Relaxed crystal structures

ZnSc2Se4 (Fd-3m), relaxed in r2SCAN+rVV10:
{"group": "Fd-3m", "origin": 2, "cell": {"a": 10.955}, "sites": [["Zn", "8a", 0.125, 0.125, 0.125], ["Sc", "16d", 0.5, 0.5, 0.5], ["Se", "32e", 0.2542, 0.2542, 0.2542]]}

Y2ZnSe4 (Fd-3m), relaxed in r2SCAN+rVV10:
{"group": "Fd-3m", "origin": 2, "cell": {"a": 11.412}, "sites": [["Zn", "8a", 0.125, 0.125, 0.125], ["Y", "16d", 0.5, 0.5, 0.5], ["Se", "32e", 0.2508, 0.2508, 0.2508]]}

BaLa2ZnSe5 (I4/mcm), relaxed in r2SCAN+rVV10:
{"group": "I4/mcm", "cell": {"a": 8.261, "c": 14.232}, "sites": [["Ba", "4a", 0, 0, 0.25], ["La", "8h", 0.1599, 0.6599, 0], ["Zn", "4b", 0, 0.5, 0.25], ["Se", "4c", 0, 0, 0], ["Se", "16l", 0.1523, 0.6523, 0.6372]]}

ZnSc2Se4 (Pnma), relaxed in r2SCAN+rVV10:
{"group": "Pnma", "cell": {"a": 13.362, "b": 7.719, "c": 6.37}, "sites": [["Sc", "4a", 0, 0, 0], ["Sc", "4c", 0.2414, 0.25, 0.5067], ["Zn", "4c", 0.4102, 0.25, 0.906], ["Se", "4c", 0.0782, 0.25, 0.7517], ["Se", "4c", 0.4112, 0.25, 0.2803], ["Se", "8d", 0.169, 0.4992, 0.2385]]}

ZnSc2Se4 (P63mc), relaxed in r2SCAN+rVV10:
{"group": "P6_3mc", "cell": {"a": 7.74, "c": 12.659}, "sites": [["Sc", "6c", 0.168, 0.832, 0.25], ["Sc", "2b", "1/3", "2/3", 0.9913], ["Zn", "2a", 0, 0, 0.4491], ["Zn", "2b", "1/3", "2/3", 0.5637], ["Se", "2a", 0, 0, 0.137], ["Se", "2b", "1/3", "2/3", 0.369], ["Se", "6c", 0.8332, 0.1668, 0.3675], ["Se", "6c", 0.4918, 0.5082, 0.1211]]}

Y2ZnSe4 (P63mc), relaxed in r2SCAN+rVV10:
{"group": "P6_3mc", "cell": {"a": 8.117, "c": 13.125}, "sites": [["Y", "6c", 0.168, 0.832, 0.25], ["Y", "2b", "1/3", "2/3", 0.9884], ["Zn", "2a", 0, 0, 0.4514], ["Zn", "2b", "1/3", "2/3", 0.5643], ["Se", "2a", 0, 0, 0.1332], ["Se", "2b", "1/3", "2/3", 0.3743], ["Se", "6c", 0.8391, 0.1609, 0.3742], ["Se", "6c", 0.4965, 0.5035, 0.1207]]}

Y2ZnSe4 (P63mc), relaxed in r2SCAN:
{"group": "P6_3mc", "cell": {"a": 8.154, "c": 13.18}, "sites": [["Y", "6c", 0.1679, 0.8321, 0.25], ["Y", "2b", "1/3", "2/3", 0.9881], ["Zn", "2a", 0, 0, 0.452], ["Zn", "2b", "1/3", "2/3", 0.564], ["Se", "2a", 0, 0, 0.1338], ["Se", "2b", "1/3", "2/3", 0.3737], ["Se", "6c", 0.8397, 0.1603, 0.3742], ["Se", "6c", 0.4961, 0.5039, 0.1208]]}

Lu2ZnSe4 (P63mc), relaxed in r2SCAN+rVV10:
{"group": "P6_3mc", "cell": {"a": 7.965, "c": 12.953}, "sites": [["Lu", "6c", 0.1681, 0.8319, 0.25], ["Lu", "2b", "1/3", "2/3", 0.9895], ["Zn", "2a", 0, 0, 0.4508], ["Zn", "2b", "1/3", "2/3", 0.5643], ["Se", "2a", 0, 0, 0.1347], ["Se", "2b", "1/3", "2/3", 0.3723], ["Se", "6c", 0.8367, 0.1633, 0.3714], ["Se", "6c", 0.4945, 0.5055, 0.121]]}

Lu2ZnSe4 (Pnma), relaxed in r2SCAN+rVV10:
{"group": "Pnma", "cell": {"a": 13.778, "b": 7.975, "c": 6.508}, "sites": [["Lu", "4a", 0, 0, 0], ["Lu", "4c", 0.2383, 0.25, 0.5006], ["Zn", "4c", 0.4099, 0.25, 0.9062], ["Se", "4c", 0.0745, 0.25, 0.7467], ["Se", "4c", 0.4106, 0.25, 0.274], ["Se", "8d", 0.1684, 0.5061, 0.2426]]}

Lu2ZnSe4 (P-3m1), relaxed in r2SCAN+rVV10:
{"group": "P-3m1", "cell": {"a": 7.951, "c": 6.502}, "sites": [["Lu", "3e", 0.5, 0, 0], ["Lu", "1b", 0, 0, 0.5], ["Zn", "2d", "1/3", "2/3", 0.4036], ["Se", "2d", "1/3", "2/3", 0.7705], ["Se", "6i", 0.1689, 0.8311, 0.2512]]}
